Relaxed structures from a DFT study of the aqueous cleavage of the Ga-O bond of Ga(OH)2(H2O)-OIn(OH)2(H2O) (a cluster model of an oxide of In, Ga, Zn or Sn, such as IGZO or ITO) by H3PO4; 3 further explicit waters

They can include metastable forms and fragments. Learned potentials proposed many of the starting structures.

The reactants' complex (1 Ga, 17 H, 1 In, 14 O and 1 P atoms, singlet), relaxed in B3LYP-D4 in a continuum of water:
34
pbc="F F F"
O -3.331 1.593 -1.624
In -1.552 0.837 -0.97
O -0.667 2.85 -0.617
O 0.157 0.382 -2.229
O -0.961 0.342 1.014
Ga 0.214 -1.062 1.578
O 1.396 -0.256 2.774
O -0.944 -2.312 2.288
O 1.232 -1.709 0.184
O 4.047 2.411 -0.405
P 2.705 1.725 0.151
O 1.659 2.771 0.434
O 3.206 1.067 1.504
O 2.345 0.665 -0.862
O -0.005 -2.328 -2.039
O -3.211 -2.414 0.888
O -2.306 -1.218 -1.281
H -3.308 2.56 -1.562
H -0.633 3.405 -1.412
H 0.179 -0.591 -2.413
H 1.015 0.567 -1.718
H 0.953 0.239 3.479
H -0.522 -3.171 2.443
H 1.755 -0.963 -0.183
H -2.687 -1.647 -0.453
H 4.338 3.185 0.106
H 0.28 2.822 -0.233
H -3.87 -1.894 1.372
H -0.815 1.144 1.54
H 0.503 -2.236 -1.175
H 0.308 -3.126 -2.489
H -2.393 -2.409 1.463
H -1.57 -1.808 -1.589
H 2.483 0.577 2.038

The products' complex (1 Ga, 17 H, 1 In, 14 O and 1 P atoms, singlet), relaxed in B3LYP-D4 in a continuum of water:
34
pbc="F F F"
O 0.556 0.822 1.71
In 0.13 2.072 -0.01
O -0.11 4.079 -0.294
O 2.311 2.414 -0.203
O 0.082 0.672 -1.636
Ga -1.504 -1.915 0.271
O -1.661 -0.618 1.611
O -1.898 -1.039 -1.332
O -2.611 -3.365 0.487
O 1.787 -1.236 -1.341
P 1.691 -1.954 -0.013
O 2.648 -3.253 -0.041
O 2.181 -1.157 1.184
O 0.268 -2.528 0.238
O 4.042 0.664 0.64
O -3.457 1.137 -1.62
O -2.013 1.768 0.528
H -0.259 0.261 1.871
H -1.052 4.298 -0.228
H 2.592 2.686 -1.091
H 2.986 1.73 0.122
H -2.152 -0.929 2.386
H -1.905 -1.649 -2.086
H -0.741 0.093 -1.591
H -2.29 -3.96 1.181
H -3.013 0.25 -1.57
H 2.47 -3.851 -0.786
H 1.264 0.127 1.514
H 4.462 0.95 1.466
H 3.429 -0.08 0.893
H 0.828 -0.019 -1.55
H -4.392 0.973 -1.423
H -2.599 1.673 -0.276
H -2.072 0.883 0.988

An intermediate (1 Ga, 17 H, 1 In, 14 O and 1 P atoms, singlet), relaxed in B3LYP-D4 in a continuum of water:
34
pbc="F F F"
O 2.515 2.303 2.186
In 1.196 1.224 1.076
O -0.146 0.372 2.648
O 2.035 1.867 -0.904
O 1.544 -0.79 0.476
Ga 0.193 -2.059 0.06
O -1.045 -1.779 1.42
O 0.829 -3.756 -0.182
O -0.533 2.264 0.269
O -0.514 -1.558 -1.593
P -0.566 -0.194 -2.346
O -1.477 0.796 -1.655
O 0.83 0.32 -2.648
O -1.313 -0.54 -3.73
O 3.019 -1.043 -1.781
O -3.06 -0.181 0.421
O -2.423 1.802 2.122
H 2.412 2.077 3.123
H -0.949 0.94 2.732
H 1.576 1.323 -1.621
H 2.982 1.666 -0.987
H -1.275 -2.585 1.906
H 1.157 -4.138 0.646
H -1.269 2.29 0.937
H -0.902 1.733 -0.514
H -2.585 0.155 -0.375
H -0.808 -1.135 -4.31
H 2.22 -0.837 -0.253
H 3.021 -1.981 -2.025
H -3.142 2.331 2.497
H 2.24 -0.653 -2.249
H -2.423 -0.831 0.802
H -0.505 -0.503 2.304
H -2.834 1.098 1.546
